Relaxed crystal structures

Al2VO4 (Imma), relaxed in r2SCAN+U:
{"group": "Imma", "cell": {"a": 5.858, "b": 5.593, "c": 8.21}, "sites": [["V", "4a", 0, 0, 0], ["Al", "4d", 0.25, 0.25, 0.75], ["Al", "4e", 0, 0.25, 0.3857], ["O", "8h", 0, 0.986, 0.2551], ["O", "8i", 0.262, 0.25, 0.9801]]}
